Relaxed surfaces of Sc5Pt4Si6 (Immm)

Miller indices refer to the conventional cell with roughly a = 4.0 Å, b = 9.5 Å, c = 13.2 Å. A slab's termination, or an adsorbate's site, needn't be the most stable one. Unless it was free, the lattice is the bulk crystal's, which may come from another functional.

A (100) slab with Sc2Si8 beyond the crystal's formula (Pt20Sc27Si38), relaxed in r2SCAN:
85
Lattice="9.3631 0 0 0 13.2585 0 0 0 26.9037" pbc="T T F"
Sc 1.401 6.629 7.545
Si 3.646 5.352 7.655
Si 3.646 7.907 7.655
Si 5.99 5.451 7.765
Si 5.99 7.807 7.765
Si 8.192 2.126 9.309
Si 1.223 2.184 9.274
Sc 4.673 3.106 9.308
Sc 4.673 10.152 9.308
Si 1.223 11.074 9.274
Si 8.192 11.132 9.309
Pt 2.213 4.467 9.413
Si 9.306 5.438 9.396
Si 9.306 7.821 9.396
Pt 2.213 8.792 9.413
Pt 7.139 4.355 9.475
Pt 7.139 8.903 9.475
Sc 2.912 0 9.552
Sc 6.472 0 9.573
Sc 4.647 6.629 9.995
Si 4.683 1.18 11.352
Pt 2.477 2.186 11.397
Pt 6.892 2.172 11.43
Sc 0.009 3.635 11.409
Sc 1.597 6.629 11.439
Sc 7.746 6.629 11.447
Sc 0.009 9.623 11.409
Pt 2.477 11.073 11.397
Pt 6.892 11.087 11.43
Si 4.683 12.079 11.352
Si 3.47 4.58 11.475
Si 5.877 4.577 11.488
Si 3.47 8.679 11.475
Si 5.877 8.681 11.488
Sc 9.35 0 11.717
Sc 3.075 0 13.444
Si 1.187 2.002 13.444
Pt 2.167 4.425 13.448
Pt 2.167 8.834 13.448
Si 1.187 11.256 13.444
Sc 6.288 0 13.46
Si 8.176 2.002 13.46
Sc 4.682 2.919 13.452
Pt 7.196 4.425 13.456
Si 0 5.457 13.452
Sc 4.682 6.629 13.452
Si 0 7.802 13.452
Pt 7.196 8.834 13.456
Sc 4.682 10.34 13.452
Si 8.176 11.256 13.46
Sc 0.013 0 15.186
Si 3.486 4.577 15.415
Si 5.893 4.58 15.429
Si 3.486 8.681 15.415
Si 5.893 8.679 15.429
Pt 2.471 2.172 15.474
Pt 6.886 2.186 15.507
Sc 9.354 3.635 15.494
Sc 1.617 6.629 15.457
Sc 7.767 6.629 15.465
Sc 9.354 9.623 15.494
Pt 2.471 11.087 15.474
Pt 6.886 11.073 15.507
Si 4.68 1.18 15.552
Si 4.68 12.079 15.552
Sc 4.716 6.629 16.909
Sc 2.891 0 17.331
Sc 6.451 0 17.351
Pt 2.224 4.355 17.429
Pt 2.224 8.903 17.429
Pt 7.15 4.467 17.49
Si 0.057 5.438 17.508
Si 0.057 7.821 17.508
Pt 7.15 8.792 17.49
Si 1.171 2.126 17.595
Si 8.14 2.184 17.63
Sc 4.69 3.106 17.596
Sc 4.69 10.152 17.596
Si 1.171 11.132 17.595
Si 8.14 11.074 17.63
Si 3.373 5.451 19.139
Si 3.373 7.807 19.139
Si 5.717 5.352 19.248
Si 5.717 7.907 19.248
Sc 7.962 6.629 19.359

A (100) slab with Sc10Si20 beyond the crystal's formula (Pt16Sc30Si44), relaxed in r2SCAN:
90
Lattice="9.3631 0 0 0 13.2585 0 0 0 24.9031" pbc="T T F"
Si 2.566 2.32 7.329
Si 6.797 2.32 7.329
Si 3.489 4.599 7.27
Si 5.874 4.599 7.27
Si 3.489 8.66 7.27
Si 5.874 8.66 7.27
Si 2.566 10.939 7.329
Si 6.797 10.939 7.329
Si 4.682 1.159 7.376
Sc 0 3.575 7.414
Sc 0 9.683 7.414
Si 4.682 12.099 7.376
Sc 1.696 6.629 7.568
Sc 7.667 6.629 7.568
Sc 0 0 7.947
Pt 2.171 4.363 9.392
Pt 7.192 4.363 9.392
Si 0 5.444 9.393
Si 0 7.814 9.393
Pt 2.171 8.896 9.392
Pt 7.192 8.896 9.392
Sc 3.057 0 9.529
Sc 6.306 0 9.529
Si 1.178 1.966 9.484
Si 8.185 1.966 9.484
Sc 4.682 3.017 9.45
Sc 4.682 10.242 9.45
Si 1.178 11.292 9.484
Si 8.185 11.292 9.484
Sc 4.682 6.629 9.668
Sc 0 3.645 11.422
Si 3.493 4.64 11.428
Si 5.87 4.64 11.428
Sc 1.601 6.629 11.407
Sc 7.763 6.629 11.407
Si 3.493 8.619 11.428
Si 5.87 8.619 11.428
Sc 0 9.614 11.422
Si 4.682 1.169 11.493
Pt 2.504 2.185 11.467
Pt 6.859 2.185 11.467
Pt 2.504 11.074 11.467
Pt 6.859 11.074 11.467
Si 4.682 12.09 11.493
Sc 0 0 11.624
Sc 4.682 6.629 13.279
Pt 2.177 4.445 13.436
Pt 7.186 4.445 13.436
Si 0 5.461 13.411
Si 0 7.798 13.411
Pt 2.177 8.814 13.436
Pt 7.186 8.814 13.436
Sc 3.081 0 13.496
Sc 6.282 0 13.496
Si 1.189 1.989 13.475
Si 8.174 1.989 13.475
Sc 4.682 2.985 13.481
Sc 4.682 10.274 13.481
Si 1.189 11.269 13.475
Si 8.174 11.269 13.475
Sc 0 0 15.235
Si 3.503 4.663 15.419
Si 5.86 4.663 15.419
Sc 1.624 6.629 15.374
Sc 7.739 6.629 15.374
Si 3.503 8.595 15.419
Si 5.86 8.595 15.419
Si 4.682 1.185 15.51
Pt 2.511 2.266 15.511
Pt 6.852 2.266 15.511
Sc 0 3.613 15.453
Sc 0 9.646 15.453
Pt 2.511 10.992 15.511
Pt 6.852 10.992 15.511
Si 4.682 12.074 15.51
Sc 4.682 6.629 16.956
Sc 2.986 0 17.335
Sc 6.377 0 17.335
Sc 4.682 3.054 17.489
Si 0 5.47 17.527
Si 0 7.789 17.527
Sc 4.682 10.204 17.489
Si 1.193 2.031 17.633
Si 8.17 2.031 17.633
Si 2.115 4.309 17.574
Si 7.248 4.309 17.574
Si 2.115 8.949 17.574
Si 7.248 8.949 17.574
Si 1.193 11.228 17.633
Si 8.17 11.228 17.633

A (100) slab with Si8 beyond the crystal's formula (Pt20Sc25Si38), relaxed in r2SCAN:
83
Lattice="9.3631 0 0 0 13.2585 0 0 0 26.9037" pbc="T T F"
Si 3.48 5.452 7.789
Si 5.884 5.452 7.789
Si 3.48 7.806 7.789
Si 5.884 7.806 7.789
Sc 4.682 3.139 9.244
Sc 4.682 10.119 9.244
Si 1.2 2.175 9.286
Si 8.163 2.175 9.286
Si 0 5.475 9.34
Si 0 7.783 9.34
Si 1.2 11.084 9.286
Si 8.163 11.084 9.286
Pt 2.204 4.409 9.465
Pt 7.159 4.409 9.465
Pt 2.204 8.849 9.465
Pt 7.159 8.849 9.465
Sc 2.885 0 9.565
Sc 6.478 0 9.565
Sc 4.682 6.629 10.072
Si 4.682 1.183 11.322
Si 4.682 12.075 11.322
Pt 2.473 2.17 11.418
Pt 6.89 2.17 11.418
Sc 0 3.662 11.386
Sc 1.601 6.629 11.435
Sc 7.762 6.629 11.435
Sc 0 9.597 11.386
Pt 2.473 11.088 11.418
Pt 6.89 11.088 11.418
Si 3.473 4.565 11.49
Si 5.89 4.565 11.49
Si 3.473 8.694 11.49
Si 5.89 8.694 11.49
Sc 0 0 11.732
Sc 3.074 0 13.452
Sc 6.289 0 13.452
Si 1.188 2.001 13.452
Si 8.175 2.001 13.452
Sc 4.682 2.892 13.452
Pt 2.159 4.403 13.452
Pt 7.204 4.403 13.452
Si 0 5.457 13.452
Sc 4.682 6.629 13.452
Si 0 7.802 13.452
Pt 2.159 8.855 13.452
Pt 7.204 8.855 13.452
Sc 4.682 10.367 13.452
Si 1.188 11.258 13.452
Si 8.175 11.258 13.452
Sc 0 0 15.171
Si 3.473 4.565 15.414
Si 5.89 4.565 15.414
Si 3.473 8.694 15.414
Si 5.89 8.694 15.414
Pt 2.473 2.17 15.485
Pt 6.89 2.17 15.485
Sc 0 3.662 15.518
Sc 1.601 6.629 15.469
Sc 7.762 6.629 15.469
Sc 0 9.597 15.518
Pt 2.473 11.088 15.485
Pt 6.89 11.088 15.485
Si 4.682 1.183 15.581
Si 4.682 12.075 15.581
Sc 4.682 6.629 16.832
Sc 2.885 0 17.339
Sc 6.478 0 17.339
Pt 2.204 4.409 17.439
Pt 7.159 4.409 17.439
Pt 2.204 8.849 17.439
Pt 7.159 8.849 17.439
Si 1.2 2.175 17.618
Si 8.163 2.175 17.618
Si 0 5.475 17.564
Si 0 7.783 17.564
Si 1.2 11.084 17.618
Si 8.163 11.084 17.618
Sc 4.682 3.139 17.66
Sc 4.682 10.119 17.66
Si 3.48 5.452 19.114
Si 5.884 5.452 19.114
Si 3.48 7.806 19.114
Si 5.884 7.806 19.114

A (100) slab with Sc4Si8 beyond the crystal's formula (Pt20Sc29Si38), relaxed in r2SCAN:
87
Lattice="9.3631 0 0 0 13.2585 0 0 0 26.9037" pbc="T T F"
Si 5.721 5.333 7.642
Sc 7.942 6.629 7.554
Si 5.721 7.926 7.642
Si 3.378 5.446 7.761
Si 3.378 7.812 7.761
Sc 9.349 0 8.157
Si 1.199 2.123 9.293
Si 8.133 2.147 9.269
Sc 4.683 3.116 9.336
Sc 4.683 10.143 9.336
Si 1.199 11.136 9.293
Si 8.133 11.111 9.269
Pt 7.162 4.448 9.405
Si 0.053 5.439 9.401
Si 0.053 7.819 9.401
Pt 7.162 8.811 9.405
Pt 2.217 4.359 9.471
Pt 2.217 8.9 9.471
Sc 2.91 0 9.681
Sc 6.44 0 9.672
Sc 4.719 6.629 9.993
Si 4.68 1.194 11.397
Pt 2.466 2.173 11.423
Pt 6.888 2.189 11.397
Sc 9.354 3.643 11.413
Sc 7.772 6.629 11.443
Sc 9.354 9.616 11.413
Pt 2.466 11.086 11.423
Pt 6.888 11.07 11.397
Si 4.68 12.064 11.397
Si 3.496 4.601 11.493
Si 5.892 4.598 11.476
Sc 1.614 6.629 11.455
Si 3.496 8.658 11.493
Si 5.892 8.66 11.476
Sc 9.36 0 11.665
Si 8.177 2.001 13.444
Pt 7.197 4.413 13.45
Pt 7.197 8.845 13.45
Si 8.177 11.258 13.444
Sc 3.074 0 13.453
Sc 6.289 0 13.451
Si 1.187 2.001 13.459
Sc 4.682 2.948 13.452
Pt 2.166 4.413 13.454
Si 0 5.455 13.452
Sc 4.682 6.629 13.452
Si 0 7.803 13.452
Pt 2.166 8.845 13.454
Sc 4.682 10.31 13.452
Si 1.187 11.258 13.459
Sc 0.003 0 15.239
Si 3.471 4.598 15.428
Si 5.867 4.601 15.411
Sc 7.75 6.629 15.448
Si 3.471 8.66 15.428
Si 5.867 8.658 15.411
Si 4.683 1.194 15.507
Pt 2.475 2.189 15.507
Pt 6.897 2.173 15.481
Sc 0.009 3.643 15.491
Sc 1.592 6.629 15.461
Sc 0.009 9.616 15.491
Pt 2.475 11.07 15.507
Pt 6.897 11.086 15.481
Si 4.683 12.064 15.507
Sc 4.645 6.629 16.911
Sc 2.923 0 17.231
Sc 6.453 0 17.223
Pt 7.146 4.359 17.433
Pt 7.146 8.9 17.433
Pt 2.201 4.448 17.499
Si 9.31 5.439 17.503
Si 9.31 7.819 17.503
Pt 2.201 8.811 17.499
Si 1.23 2.147 17.635
Si 8.164 2.123 17.611
Sc 4.68 3.116 17.568
Sc 4.68 10.143 17.568
Si 1.23 11.111 17.635
Si 8.164 11.136 17.611
Sc 0.014 0 18.747
Si 5.985 5.446 19.143
Si 5.985 7.812 19.143
Si 3.642 5.333 19.261
Sc 1.421 6.629 19.35
Si 3.642 7.926 19.261

A (100) slab with Pt4ScSi10 beyond the crystal's formula (Pt24Sc26Si40), relaxed in r2SCAN:
90
Lattice="9.3631 0 0 0 13.2585 0 0 0 28.9044" pbc="T T F"
Si 0 7.739 9.1
Si 0 5.445 9.227
Si 1.207 2.196 9.278
Si 8.156 2.196 9.278
Si 1.185 10.997 9.288
Si 8.178 10.997 9.288
Sc 4.682 3.076 9.432
Si 3.471 6.569 9.526
Si 5.892 6.569 9.526
Pt 2.175 4.463 9.572
Pt 7.188 4.463 9.572
Pt 2.118 8.722 9.593
Pt 7.245 8.722 9.593
Sc 2.835 13.219 9.577
Sc 6.529 13.219 9.577
Si 4.682 1.135 11.319
Si 4.682 12.009 11.346
Pt 2.498 2.162 11.422
Pt 6.865 2.162 11.422
Sc 0 3.668 11.404
Sc 0 9.568 11.398
Pt 2.478 11.046 11.399
Pt 6.885 11.046 11.399
Si 3.489 4.673 11.476
Si 5.874 4.673 11.476
Sc 1.532 6.654 11.539
Sc 7.831 6.654 11.539
Si 3.501 8.72 11.463
Si 5.863 8.72 11.463
Sc 0 0.07 11.691
Si 1.179 2.011 13.427
Si 8.184 2.011 13.427
Sc 4.682 2.98 13.403
Si 1.18 11.26 13.403
Si 8.183 11.26 13.403
Sc 3.073 13.256 13.37
Sc 6.29 13.256 13.37
Pt 2.201 4.441 13.461
Pt 7.162 4.441 13.461
Si 0 5.445 13.508
Si 0 7.795 13.501
Pt 2.21 8.807 13.477
Pt 7.153 8.807 13.477
Sc 4.682 10.271 13.478
Sc 4.682 6.623 13.654
Sc 0 0.006 15.251
Si 4.682 1.184 15.397
Pt 2.481 2.189 15.444
Pt 6.882 2.189 15.444
Sc 0 9.617 15.427
Pt 2.471 11.081 15.428
Pt 6.892 11.081 15.428
Si 4.682 12.093 15.404
Sc 0 3.649 15.501
Si 3.502 4.619 15.477
Si 5.861 4.619 15.477
Sc 1.609 6.631 15.534
Sc 7.755 6.631 15.534
Si 3.502 8.628 15.501
Si 5.861 8.628 15.501
Sc 4.682 6.56 17.213
Si 1.192 1.957 17.428
Si 8.171 1.957 17.428
Si 1.181 11.168 17.441
Si 8.182 11.168 17.441
Sc 3.15 13.234 17.365
Sc 6.214 13.234 17.365
Sc 4.682 2.961 17.501
Pt 2.184 4.467 17.482
Pt 7.179 4.467 17.482
Pt 2.204 8.842 17.505
Pt 7.159 8.842 17.505
Sc 4.682 10.32 17.507
Si 0 5.494 17.586
Si 0 7.879 17.558
Pt 2.506 2.167 19.332
Pt 6.857 2.167 19.332
Sc 1.847 6.669 19.327
Sc 7.516 6.669 19.327
Pt 2.564 11.166 19.311
Pt 6.799 11.166 19.311
Si 1.211 0.06 19.378
Si 8.152 0.06 19.378
Sc 0 3.553 19.472
Si 3.475 4.434 19.626
Si 5.889 4.434 19.626
Si 3.497 8.891 19.616
Si 5.866 8.891 19.616
Si 4.682 1.184 19.677
Si 4.682 12.149 19.804

A (100) slab with Pt2Sc10Si18 beyond the crystal's formula (Pt18Sc30Si42), relaxed in r2SCAN:
90
Lattice="9.3631 0 0 0 13.2585 0 0 0 24.9031" pbc="T T F"
Si 6.787 1.813 7.231
Si 2.589 2.8 7.222
Si 4.492 1.184 7.296
Si 6.243 4.219 7.279
Si 3.916 4.828 7.34
Si 3.61 8.563 7.283
Si 5.991 8.809 7.255
Si 2.529 10.795 7.344
Sc 9.119 3.57 7.396
Sc 9.274 9.676 7.415
Si 4.589 12.099 7.357
Sc 1.819 6.568 7.57
Sc 7.657 6.606 7.608
Pt 6.76 11.103 7.587
Sc 9.117 0.082 7.919
Pt 2.241 4.314 9.332
Si 1.161 1.985 9.394
Sc 4.769 3.001 9.44
Si 0.087 5.437 9.393
Si 0.068 7.791 9.365
Pt 2.234 8.856 9.386
Sc 4.703 10.249 9.427
Si 1.172 11.277 9.433
Si 8.133 2.001 9.504
Pt 7.239 4.46 9.511
Pt 7.202 8.759 9.452
Si 8.159 11.236 9.451
Sc 3.037 13.245 9.502
Sc 6.25 13.239 9.503
Sc 4.698 6.647 9.709
Pt 2.475 2.172 11.43
Sc 0.02 3.655 11.424
Si 3.48 4.626 11.432
Sc 1.629 6.644 11.425
Sc 7.789 6.633 11.414
Si 3.499 8.641 11.444
Si 5.862 8.623 11.449
Sc 0.005 9.588 11.409
Pt 2.474 11.071 11.442
Si 4.658 1.167 11.478
Pt 6.834 2.197 11.461
Si 5.858 4.663 11.469
Pt 6.862 11.068 11.458
Si 4.665 12.082 11.48
Sc 9.334 0.004 11.569
Sc 4.711 6.625 13.334
Si 8.187 1.966 13.434
Pt 7.211 4.432 13.442
Si 0.024 5.462 13.425
Si 0.016 7.805 13.423
Pt 7.182 8.82 13.445
Si 1.201 2.003 13.472
Sc 4.661 2.974 13.479
Pt 2.207 4.457 13.473
Pt 2.207 8.817 13.461
Sc 4.676 10.3 13.494
Si 1.183 11.247 13.459
Si 8.183 11.264 13.454
Sc 3.053 13.244 13.478
Sc 6.256 13.255 13.489
Sc 9.346 13.241 15.194
Pt 6.806 2.169 15.392
Si 5.912 4.628 15.399
Sc 1.645 6.642 15.401
Sc 7.795 6.648 15.4
Si 4.595 1.192 15.51
Sc 9.275 3.628 15.464
Si 3.521 4.644 15.509
Si 3.509 8.61 15.47
Si 5.886 8.652 15.452
Sc 9.341 9.639 15.476
Pt 2.448 11.032 15.517
Pt 6.843 11.129 15.451
Si 4.614 12.097 15.538
Pt 2.441 2.315 15.571
Sc 4.927 6.547 16.984
Sc 6.387 0.023 17.295
Sc 2.863 0.062 17.333
Pt 7.285 8.784 17.316
Sc 4.926 3.059 17.507
Si 0.092 7.788 17.546
Sc 4.77 10.211 17.489
Si 0.765 1.801 17.563
Si 7.801 2.411 17.624
Si 0.19 5.446 17.607
Si 2.153 9.093 17.559
Si 8.054 11.079 17.648
Si 1.071 11.325 17.62
Si 2.093 3.829 17.681
Si 7.257 4.816 17.672

A (100) slab with Sc5Si10 beyond the crystal's formula (Pt20Sc30Si40), relaxed in r2SCAN:
90
Lattice="9.3631 0 0 0 13.2585 0 0 0 24.9031" pbc="T T F"
Si 4.775 1.172 7.341
Si 6.813 2.545 7.323
Si 3.372 4.463 7.289
Si 5.714 4.773 7.321
Si 5.714 8.486 7.321
Si 3.372 8.795 7.289
Si 6.813 10.714 7.323
Si 4.775 12.086 7.341
Sc 0.113 3.575 7.425
Sc 0.113 9.683 7.425
Pt 2.602 2.163 7.616
Sc 1.719 6.629 7.561
Sc 7.633 6.629 7.553
Pt 2.602 11.095 7.616
Sc 0.147 0 7.934
Si 8.158 1.984 9.427
Sc 4.668 3.005 9.431
Pt 7.154 4.379 9.385
Si 9.326 5.45 9.382
Si 9.326 7.809 9.382
Pt 7.154 8.88 9.385
Sc 4.668 10.254 9.431
Si 8.158 11.275 9.427
Sc 3.105 0 9.47
Sc 6.297 0 9.502
Si 1.19 1.995 9.476
Pt 2.163 4.463 9.476
Pt 2.163 8.795 9.476
Si 1.19 11.264 9.476
Sc 4.673 6.629 9.61
Sc 9.345 3.661 11.425
Si 3.518 4.645 11.447
Si 5.875 4.633 11.434
Sc 1.594 6.629 11.405
Sc 7.758 6.629 11.412
Si 3.518 8.613 11.447
Si 5.875 8.625 11.434
Sc 9.345 9.598 11.425
Sc 0.029 0 11.526
Si 4.682 1.172 11.481
Pt 2.495 2.193 11.466
Pt 6.88 2.175 11.452
Pt 2.495 11.065 11.466
Pt 6.88 11.083 11.452
Si 4.682 12.086 11.481
Pt 2.187 4.436 13.437
Si -0.001 5.457 13.422
Sc 4.653 6.629 13.377
Si -0.001 7.802 13.422
Pt 2.187 8.823 13.437
Sc 3.087 0 13.498
Sc 6.287 0 13.492
Si 1.164 1.984 13.456
Si 8.17 1.996 13.469
Sc 4.7 2.968 13.478
Pt 7.164 4.454 13.451
Pt 7.164 8.805 13.451
Sc 4.7 10.29 13.478
Si 1.164 11.275 13.456
Si 8.17 11.263 13.469
Sc 0.009 0 15.294
Pt 2.518 2.166 15.427
Si 3.492 4.634 15.427
Sc 1.577 6.629 15.434
Sc 7.747 6.629 15.401
Si 3.492 8.624 15.427
Pt 2.518 11.093 15.427
Si 4.719 1.179 15.522
Pt 6.891 2.251 15.518
Sc 0.014 3.625 15.472
Si 5.887 4.645 15.476
Si 5.887 8.613 15.476
Sc 0.014 9.634 15.472
Pt 6.891 11.008 15.518
Si 4.719 12.079 15.522
Sc 4.534 6.629 16.97
Sc 2.962 0 17.342
Pt 2.08 4.466 17.287
Pt 2.08 8.792 17.287
Sc 6.412 0 17.35
Sc 4.569 3.054 17.479
Sc 4.569 10.205 17.479
Si 8.33 1.856 17.582
Si 1.31 2.166 17.615
Si 7.232 4.085 17.58
Si 9.27 5.457 17.562
Si 9.27 7.802 17.562
Si 7.232 9.174 17.58
Si 1.31 11.092 17.615
Si 8.33 11.402 17.582

A (100) slab with Si12 beyond the crystal's formula (Pt20Sc25Si42), relaxed in r2SCAN:
87
Lattice="9.3631 0 0 0 13.2585 0 0 0 26.9037" pbc="T T F"
Si 4.682 1.073 7.451
Si 4.682 12.186 7.451
Si 3.469 5.462 7.786
Si 5.895 5.462 7.786
Si 3.469 7.796 7.786
Si 5.895 7.796 7.786
Sc 4.682 3.128 9.159
Sc 4.682 10.131 9.159
Si 1.199 2.21 9.297
Si 8.165 2.21 9.297
Si 0 5.476 9.343
Si 0 7.783 9.343
Si 1.199 11.049 9.297
Si 8.165 11.049 9.297
Sc 2.945 0 9.476
Sc 6.418 0 9.476
Pt 2.199 4.434 9.471
Pt 7.164 4.434 9.471
Pt 2.199 8.824 9.471
Pt 7.164 8.824 9.471
Sc 4.682 6.629 10.085
Si 4.682 1.176 11.356
Pt 2.481 2.17 11.407
Pt 6.882 2.17 11.407
Sc 0 3.667 11.404
Sc 0 9.592 11.404
Pt 2.481 11.089 11.407
Pt 6.882 11.089 11.407
Si 4.682 12.083 11.356
Si 3.472 4.566 11.488
Si 5.891 4.566 11.488
Sc 1.605 6.629 11.453
Sc 7.758 6.629 11.453
Si 3.472 8.693 11.488
Si 5.891 8.693 11.488
Sc 0 0 11.726
Sc 3.078 0 13.452
Sc 6.285 0 13.452
Si 1.197 1.995 13.452
Si 8.166 1.995 13.452
Sc 4.682 2.899 13.452
Pt 2.16 4.398 13.452
Pt 7.203 4.398 13.452
Si 0 5.456 13.452
Sc 4.682 6.629 13.452
Si 0 7.802 13.452
Pt 2.16 8.86 13.452
Pt 7.203 8.86 13.452
Sc 4.682 10.36 13.452
Si 1.197 11.263 13.452
Si 8.166 11.263 13.452
Sc 0 0 15.178
Si 3.472 4.566 15.416
Si 5.891 4.566 15.416
Si 3.472 8.693 15.416
Si 5.891 8.693 15.416
Si 4.682 1.176 15.547
Pt 2.481 2.17 15.496
Pt 6.882 2.17 15.496
Sc 0 3.667 15.5
Sc 1.605 6.629 15.451
Sc 7.758 6.629 15.451
Sc 0 9.592 15.5
Pt 2.481 11.089 15.496
Pt 6.882 11.089 15.496
Si 4.682 12.083 15.547
Sc 4.682 6.629 16.819
Sc 2.945 0 17.428
Sc 6.418 0 17.428
Pt 2.199 4.434 17.433
Pt 7.164 4.434 17.433
Pt 2.199 8.824 17.433
Pt 7.164 8.824 17.433
Si 1.199 2.21 17.607
Si 8.165 2.21 17.607
Si 0 5.476 17.561
Si 0 7.783 17.561
Si 1.199 11.049 17.607
Si 8.165 11.049 17.607
Sc 4.682 3.128 17.745
Sc 4.682 10.131 17.745
Si 3.469 5.462 19.118
Si 5.895 5.462 19.118
Si 3.469 7.796 19.118
Si 5.895 7.796 19.118
Si 4.682 1.073 19.453
Si 4.682 12.186 19.453

A (100) slab with Si2 beyond the crystal's formula (Pt20Sc25Si32), relaxed in r2SCAN:
77
Lattice="9.3631 0 0 0 13.2585 0 0 0 26.9037" pbc="T T F"
Si 7.25 6.63 8.414
Si 1.074 2.075 9.316
Si 8.042 2.213 9.259
Si 0.065 5.462 9.289
Si 0.065 7.797 9.291
Si 8.044 11.046 9.26
Si 1.075 11.183 9.316
Sc 4.717 3.052 9.445
Sc 4.717 10.207 9.445
Pt 7.143 4.544 9.51
Pt 7.143 8.715 9.51
Sc 2.875 0 9.609
Sc 6.423 0 9.582
Pt 2.108 4.295 9.57
Pt 2.109 8.962 9.571
Sc 4.756 6.63 9.885
Si 4.663 1.171 11.401
Pt 2.446 2.125 11.442
Pt 6.867 2.175 11.44
Sc 9.327 3.638 11.398
Si 3.491 4.612 11.428
Sc 1.605 6.629 11.386
Si 3.492 8.646 11.429
Sc 9.328 9.621 11.399
Pt 2.446 11.133 11.442
Pt 6.868 11.084 11.441
Si 4.664 12.087 11.401
Si 5.873 4.62 11.503
Sc 7.783 6.629 11.515
Si 5.874 8.639 11.503
Sc 0.018 0 11.684
Sc 6.3 0 13.43
Si 8.189 2.002 13.447
Pt 2.193 4.432 13.42
Pt 2.194 8.827 13.42
Si 8.189 11.257 13.447
Sc 3.063 0 13.474
Si 1.174 2.002 13.457
Sc 4.681 2.942 13.452
Pt 7.17 4.432 13.484
Si 0 5.449 13.452
Sc 4.682 6.629 13.452
Si 0 7.81 13.452
Pt 7.17 8.827 13.484
Sc 4.682 10.317 13.452
Si 1.174 11.256 13.457
Sc 9.345 0 15.22
Si 3.489 4.619 15.401
Sc 1.58 6.629 15.389
Si 3.49 8.639 15.401
Si 4.7 1.172 15.503
Pt 6.917 2.126 15.461
Pt 2.496 2.175 15.463
Sc 0.035 3.638 15.504
Si 5.871 4.612 15.475
Sc 7.758 6.629 15.517
Si 5.872 8.647 15.476
Sc 0.036 9.621 15.505
Pt 2.496 11.083 15.463
Pt 6.918 11.133 15.462
Si 4.7 12.087 15.503
Sc 4.607 6.629 17.018
Sc 2.94 0 17.321
Sc 6.488 0 17.295
Pt 7.254 4.296 17.333
Pt 7.255 8.963 17.333
Pt 2.22 4.544 17.394
Pt 2.22 8.715 17.393
Sc 4.646 3.052 17.459
Sc 4.646 10.206 17.459
Si 8.288 2.076 17.587
Si 1.32 2.213 17.644
Si 9.298 5.462 17.613
Si 9.298 7.797 17.614
Si 1.321 11.046 17.645
Si 8.289 11.184 17.588
Si 2.113 6.629 18.49

A (100) slab with Sc4Si4 beyond the crystal's formula (Pt20Sc29Si34), relaxed in r2SCAN:
83
Lattice="9.3631 0 0 0 13.2585 0 0 0 26.9037" pbc="T T F"
Si 3.567 4.884 7.531
Si 5.796 4.884 7.531
Sc 1.85 6.796 7.829
Sc 7.514 6.796 7.829
Si 1.195 2.139 9.291
Si 8.168 2.139 9.291
Si 1.209 11.024 9.273
Si 8.154 11.024 9.273
Sc 4.682 3.022 9.352
Pt 2.2 4.428 9.44
Pt 7.163 4.428 9.44
Si 0 5.436 9.373
Si 0 7.914 9.387
Sc 4.682 10.181 9.396
Pt 2.263 8.804 9.48
Pt 7.1 8.804 9.48
Sc 2.867 13.222 9.602
Sc 6.496 13.222 9.602
Sc 4.682 6.62 9.751
Si 4.682 1.158 11.387
Pt 2.483 2.174 11.41
Pt 6.881 2.174 11.41
Sc 0 3.623 11.42
Sc 1.608 6.617 11.441
Sc 7.755 6.617 11.441
Pt 2.469 11.088 11.444
Pt 6.894 11.088 11.444
Si 4.682 12.075 11.395
Si 3.488 4.59 11.464
Si 5.875 4.59 11.464
Si 3.496 8.631 11.476
Si 5.867 8.631 11.476
Sc 0 9.651 11.468
Sc 0 13.24 11.708
Si 1.189 1.994 13.435
Si 8.174 1.994 13.435
Sc 4.682 2.933 13.447
Si 0 7.798 13.448
Pt 2.184 8.816 13.45
Pt 7.179 8.816 13.45
Sc 3.074 0 13.452
Sc 6.289 0 13.452
Pt 2.184 4.442 13.454
Pt 7.179 4.442 13.454
Si 0 5.46 13.456
Sc 4.682 6.629 13.452
Sc 4.682 10.325 13.457
Si 1.189 11.265 13.469
Si 8.174 11.265 13.469
Sc 0 0.019 15.196
Sc 0 3.608 15.436
Si 3.496 4.627 15.428
Si 5.867 4.627 15.428
Si 3.488 8.669 15.44
Si 5.875 8.669 15.44
Si 4.682 1.184 15.509
Pt 2.469 2.171 15.46
Pt 6.894 2.171 15.46
Sc 1.608 6.641 15.462
Sc 7.755 6.641 15.462
Sc 0 9.636 15.484
Pt 2.483 11.085 15.494
Pt 6.881 11.085 15.494
Si 4.682 12.101 15.517
Sc 4.682 6.639 17.153
Sc 2.867 0.036 17.301
Sc 6.496 0.036 17.301
Pt 2.263 4.455 17.424
Pt 7.1 4.455 17.424
Sc 4.682 3.077 17.507
Si 0 5.344 17.517
Si 0 7.822 17.53
Pt 2.2 8.831 17.463
Pt 7.163 8.831 17.463
Si 1.209 2.235 17.631
Si 8.154 2.235 17.631
Sc 4.682 10.236 17.551
Si 1.195 11.119 17.613
Si 8.168 11.119 17.613
Sc 1.85 6.462 19.075
Sc 7.514 6.462 19.075
Si 3.567 8.374 19.373
Si 5.796 8.374 19.373
